Relaxed structures: Fd-3m ZnGa2O4(100) on R-3m CuGaO2(01-12)

1 cell of ZnGa2O4(100) on 2 of CuGaO2(01-12), with [01-1] along [2-1-10]; the film is strained by +1.6% and +0.6% in the plane and −1.3% along its normal. The learned potential PET-MAD placed the film on the substrate, for up to three pairs of terminations. DFT then relaxed up to 6 Å on each side of the interface, with the rest of the substrate held and the rest of the film rigid, and the same atoms of each slab alone.

The interface (18 Cu, 36 Ga, 72 O and 9 Zn atoms), relaxed in r2SCAN+rVV10:
135
Lattice="5.92 0 0 0 5.9763 0 0 0 56" pbc="T T F"
O 2.959 1.851 7.535
O 5.919 1.851 7.535
Cu 0.001 0.082 8.105
Cu 2.961 0.082 8.105
Ga 1.479 2.864 8.122
Ga 4.439 2.864 8.122
O 0.001 4.229 8.49
O 2.961 4.229 8.49
O 1.481 2.615 10.04
O 4.441 2.615 10.04
Cu 1.483 0.838 10.54
Cu 4.442 0.838 10.54
Ga 0 3.848 10.474
Ga 2.96 3.848 10.474
O 1.481 5.037 11.013
O 4.441 5.037 11.013
O 0 3.352 12.412
O 2.96 3.352 12.412
Cu 0 1.578 12.942
Cu 2.96 1.578 12.942
Ga 1.48 4.566 12.942
Ga 4.44 4.566 12.942
O 0 5.78 13.471
O 2.96 5.78 13.471
O 1.48 4.085 14.869
O 4.44 4.085 14.869
Cu 1.48 2.311 15.398
Cu 4.44 2.311 15.398
Ga 0 5.299 15.398
Ga 2.96 5.299 15.398
O 1.48 0.537 15.928
O 4.44 0.537 15.928
O 0 4.818 17.325
O 2.96 4.818 17.325
Ga 1.48 0.056 17.855
Ga 4.44 0.056 17.855
Cu 0 3.044 17.855
Cu 2.96 3.044 17.855
O 0 1.27 18.384
O 2.96 1.27 18.384
O 1.48 5.551 19.782
O 4.44 5.551 19.782
Ga 0 0.789 20.311
Ga 2.96 0.789 20.311
Cu 1.48 3.777 20.311
Cu 4.44 3.777 20.311
O 1.48 2.003 20.84
O 4.44 2.003 20.84
O 0 0.308 22.238
O 2.96 0.308 22.238
Ga 1.48 1.522 22.767
Ga 4.44 1.522 22.767
Cu 0 4.51 22.767
Cu 2.96 4.51 22.767
O 0 2.736 23.284
O 2.96 2.737 23.282
O 1.477 1.039 24.677
O 4.443 1.039 24.677
Ga 0 2.257 25.23
Ga 2.96 2.263 25.205
Cu 1.476 5.244 25.212
Cu 4.444 5.244 25.212
O 1.472 3.469 25.725
O 4.449 3.469 25.724
O 2.96 1.739 27.09
O 0 1.794 27.142
Cu 2.96 5.917 27.499
Cu 0 0.004 27.654
Ga 1.543 2.995 27.678
Ga 4.378 2.995 27.678
O 2.96 4.206 28.088
O 0 4.218 28.279
O 1.468 2.303 29.53
O 4.452 2.303 29.53
Ga 0 3.248 29.921
Zn 2.96 2.485 30.648
O 0 4.13 31.589
O 0 0.737 31.738
O 2.96 4.201 31.788
O 2.96 0.823 31.851
Ga 1.454 5.523 31.853
Ga 4.466 5.523 31.853
Zn 0 2.393 32.789
Ga 2.96 0.984 33.841
Ga 2.959 3.963 33.815
O 1.631 5.447 33.783
O 4.289 5.447 33.783
O 1.629 2.477 33.888
O 4.291 2.478 33.889
Zn 0 5.462 34.895
O 2.964 1.133 35.799
O 2.955 3.819 35.798
Ga 1.479 2.478 35.877
Ga 4.439 2.477 35.878
O 0.005 1.133 35.96
O 5.915 3.821 35.96
Zn 2.959 5.464 36.896
Ga 0 0.983 37.934
O 1.332 2.482 37.854
O 4.585 2.473 37.855
Ga 5.919 3.97 37.933
O 1.331 5.469 38.009
O 4.585 5.46 38.01
Zn 2.958 2.478 38.969
O 5.915 0.831 39.906
O 0.004 4.121 39.907
Ga 1.479 5.465 39.986
Ga 4.439 5.466 39.986
O 2.955 0.833 40.068
O 2.965 4.122 40.068
Zn 5.919 2.476 41.004
Ga 2.959 0.982 42.041
Ga 2.96 3.971 42.042
O 1.625 5.461 41.963
O 4.292 5.47 41.962
O 1.625 2.472 42.118
O 4.291 2.481 42.117
Zn 5.919 5.464 43.032
O 2.958 1.132 44.025
O 2.957 3.819 44.025
O 5.918 1.13 44.123
Ga 1.481 2.476 44.094
Ga 4.439 2.476 44.089
O 5.918 3.823 44.123
Zn 2.91 5.464 45.119
Ga 0.003 0.937 46.055
O 1.288 2.476 46.095
O 4.658 2.475 46.064
Ga 0.001 4.017 46.053
O 1.251 5.464 46.237
O 4.586 5.465 46.312
Zn 2.962 2.474 47.258
Ga 3.338 5.462 48.043
O 3.167 1.105 48.475
O 3.176 3.841 48.474

The strained slab of Fd-3m ZnGa2O4(100) alone (18 Ga, 36 O and 9 Zn atoms), relaxed in r2SCAN+rVV10:
63
Lattice="5.92 0 0 0 5.9763 0 0 0 32" pbc="T T F"
O 1.67 3.317 6.537
O 4.495 2.167 6.584
Ga 0.046 2.949 6.91
Zn 2.975 2.487 7.596
O 5.87 4.081 8.632
O 0.054 0.694 8.713
O 2.949 0.771 8.81
Ga 1.455 5.383 8.843
O 3 4.158 8.87
Ga 4.491 5.487 8.882
Zn 5.913 2.367 9.782
Ga 2.941 0.957 10.814
Ga 2.977 3.937 10.829
O 1.633 5.414 10.791
O 4.294 5.452 10.809
O 1.624 2.444 10.894
O 4.293 2.438 10.899
Zn 0.009 5.431 11.892
O 2.964 1.098 12.799
O 2.955 3.784 12.799
Ga 1.478 2.442 12.878
Ga 4.439 2.442 12.879
O 0.005 1.098 12.961
O 5.915 3.786 12.96
Zn 2.959 5.429 13.897
Ga 0 0.947 14.934
O 1.332 2.446 14.854
O 4.585 2.438 14.856
Ga 5.919 3.935 14.933
O 1.331 5.434 15.01
O 4.585 5.425 15.01
Zn 2.958 2.442 15.969
O 5.915 0.796 16.907
O 0.004 4.086 16.907
Ga 1.479 5.43 16.987
Ga 4.439 5.43 16.986
O 2.955 0.798 17.068
O 2.965 4.086 17.069
Zn 5.919 2.441 18.005
Ga 2.959 0.947 19.041
Ga 2.96 3.935 19.042
O 1.625 5.426 18.964
O 4.292 5.435 18.962
O 1.625 2.437 19.118
O 4.291 2.446 19.118
Zn 5.919 5.429 20.032
O 2.957 1.097 21.026
O 2.957 3.784 21.026
O 5.918 1.094 21.124
Ga 1.48 2.441 21.094
Ga 4.439 2.441 21.089
O 5.918 3.787 21.123
Zn 2.91 5.429 22.119
Ga 0.003 0.901 23.056
O 1.288 2.44 23.096
O 4.658 2.44 23.065
Ga 0.001 3.982 23.054
O 1.251 5.429 23.237
O 4.586 5.43 23.313
Zn 2.962 2.438 24.258
Ga 3.337 5.427 25.043
O 3.167 1.07 25.476
O 3.176 3.806 25.474

The interface (18 Cu, 36 Ga, 72 O and 9 Zn atoms), relaxed in r2SCAN+rVV10:
135
Lattice="5.92 0 0 0 5.9763 0 0 0 56" pbc="T T F"
O 2.959 1.851 7.388
O 5.919 1.851 7.388
Cu 0.001 0.082 7.958
Cu 2.961 0.082 7.958
Ga 1.479 2.864 7.975
Ga 4.439 2.864 7.975
O 0.001 4.229 8.342
O 2.961 4.229 8.342
O 1.481 2.615 9.892
O 4.441 2.615 9.892
Ga 0 3.848 10.327
Ga 2.96 3.848 10.327
Cu 1.483 0.838 10.393
Cu 4.442 0.838 10.393
O 1.481 5.037 10.866
O 4.441 5.037 10.866
O 0 3.352 12.265
O 2.96 3.352 12.265
Cu 0 1.578 12.794
Cu 2.96 1.578 12.794
Ga 1.48 4.566 12.794
Ga 4.44 4.566 12.794
O 0 5.78 13.324
O 2.96 5.78 13.324
O 1.48 4.085 14.721
O 4.44 4.085 14.721
Cu 1.48 2.311 15.251
Cu 4.44 2.311 15.251
Ga 0 5.299 15.251
Ga 2.96 5.299 15.251
O 1.48 0.537 15.78
O 4.44 0.537 15.78
O 0 4.818 17.178
O 2.96 4.818 17.178
Ga 1.48 0.056 17.707
Ga 4.44 0.056 17.707
Cu 0 3.044 17.707
Cu 2.96 3.044 17.707
O 0 1.27 18.237
O 2.96 1.27 18.237
O 1.48 5.551 19.634
O 4.44 5.551 19.634
Ga 0 0.789 20.164
Ga 2.96 0.789 20.164
Cu 1.48 3.777 20.164
Cu 4.44 3.777 20.164
O 1.48 2.003 20.693
O 4.44 2.003 20.693
O 0 0.308 22.091
O 2.96 0.308 22.091
Ga 1.48 1.522 22.62
Ga 4.44 1.522 22.62
Cu 0 4.51 22.62
Cu 2.96 4.51 22.62
O 2.968 2.733 23.138
O 5.91 2.73 23.138
O 4.432 1.041 24.558
O 1.481 1.075 24.554
Cu 1.469 5.271 24.994
Ga 2.982 2.284 25.066
Ga 5.893 2.251 25.069
Cu 4.446 5.241 25.086
O 1.468 3.49 25.469
O 4.45 3.464 25.606
O 0.01 1.809 27.068
O 2.925 1.906 27.06
Ga 1.444 3.175 27.334
Cu 2.871 0.1 27.372
Cu 0.069 0.005 27.498
Ga 4.475 3.068 27.635
O 2.922 4.303 27.88
O 0.049 4.211 27.984
O 4.188 2.983 29.619
Ga 2.987 4.382 29.808
O 1.762 5.685 29.914
Zn 5.438 3.001 31.024
Ga 1.623 0.083 31.707
O 3.237 4.542 31.765
O 3.137 1.249 31.917
O 0.076 1.344 31.915
O 0.068 4.636 31.952
Ga 4.503 5.973 32.088
Zn 3.131 2.91 32.901
O 1.491 5.955 33.786
Ga 0.2 1.474 33.939
Ga 0.202 4.468 33.921
O 1.513 2.972 34.001
O 4.783 2.964 34.01
O 4.779 5.958 33.966
Zn 3.08 5.965 34.964
O 0.193 1.631 35.9
O 0.184 4.317 35.899
Ga 1.668 2.974 35.979
Ga 4.628 2.975 35.978
O 3.154 1.631 36.061
O 3.144 4.319 36.061
Zn 0.188 5.962 36.997
Ga 3.149 1.48 38.035
O 1.814 2.97 37.956
O 4.481 2.979 37.955
Ga 3.148 4.468 38.034
O 1.814 5.958 38.111
O 4.48 5.967 38.11
Zn 0.187 2.975 39.07
O 3.144 1.329 40.007
O 3.153 4.619 40.008
Ga 1.668 5.963 40.086
Ga 4.628 5.963 40.087
O 0.184 1.33 40.169
O 0.194 4.619 40.169
Zn 3.148 2.973 41.105
Ga 0.188 1.479 42.142
Ga 0.189 4.468 42.143
O 1.521 5.967 42.063
O 4.774 5.958 42.064
O 1.52 2.979 42.218
O 4.774 2.97 42.219
Zn 3.148 0.064 43.168
O 0.185 1.637 44.12
O 0.171 4.305 44.114
Ga 4.627 2.948 44.189
Ga 1.681 2.964 44.186
O 3.179 4.323 44.158
O 3.158 1.661 44.336
Zn 0.062 5.972 45.191
Ga 3.176 4.599 46.032
O 1.856 3.103 46.135
O 1.752 5.906 46.232
O 4.386 0.03 46.32
O 4.489 3.07 46.264
Ga 3.151 1.537 46.456
Zn 0.231 3.518 47.178
Ga 1.482 0.044 48.157
O 2.52 1.446 48.249
O 0.579 4.627 48.628

The strained slab of Fd-3m ZnGa2O4(100) alone (18 Ga, 36 O and 9 Zn atoms), relaxed in r2SCAN+rVV10:
63
Lattice="5.92 0 0 0 5.9763 0 0 0 33.6" pbc="T T F"
O 4.42 3.334 7.244
O 1.7 5.388 7.592
Ga 3.065 4.306 7.679
Zn 5.511 2.99 8.709
Ga 1.586 5.967 9.395
O 3.087 1.223 9.546
O 0.071 1.325 9.608
O 3.175 4.55 9.613
O 0.042 4.644 9.714
Ga 4.475 5.975 9.836
Zn 3.116 2.845 10.64
O 1.47 5.96 11.527
O 4.753 0.001 11.704
Ga 0.195 1.468 11.668
O 4.767 2.948 11.739
O 1.496 2.961 11.735
Ga 0.184 4.469 11.665
Zn 3.054 5.954 12.705
O 0.174 1.621 13.635
O 0.164 4.307 13.634
Ga 1.648 2.965 13.715
Ga 4.608 2.966 13.714
O 3.134 1.621 13.797
O 3.125 4.309 13.796
Zn 0.169 5.952 14.732
O 1.795 2.961 15.692
O 4.461 2.97 15.69
Ga 3.129 1.471 15.77
Ga 3.128 4.458 15.769
O 1.795 5.948 15.846
O 4.461 5.957 15.845
Zn 0.167 2.966 16.805
O 3.124 1.319 17.742
O 3.134 4.609 17.743
Ga 1.648 5.954 17.822
Ga 4.608 5.953 17.823
O 0.165 1.321 17.904
O 0.174 4.61 17.904
Zn 3.128 2.964 18.84
O 4.755 5.949 19.8
O 1.501 5.958 19.798
Ga 0.168 1.47 19.877
Ga 0.169 4.459 19.878
O 1.501 2.969 19.953
O 4.755 2.96 19.954
Zn 3.128 0.054 20.904
O 0.151 4.296 21.849
O 0.165 1.627 21.855
Ga 4.608 2.938 21.925
Ga 1.662 2.954 21.922
O 3.16 4.313 21.893
O 3.138 1.652 22.071
Zn 0.042 5.962 22.926
Ga 3.156 4.589 23.768
O 1.836 3.093 23.871
O 4.47 3.06 23.999
O 1.732 5.896 23.967
O 4.366 0.021 24.056
Ga 3.132 1.528 24.192
Zn 0.212 3.509 24.913
Ga 1.463 0.035 25.892
O 2.5 1.437 25.984
O 0.559 4.618 26.364
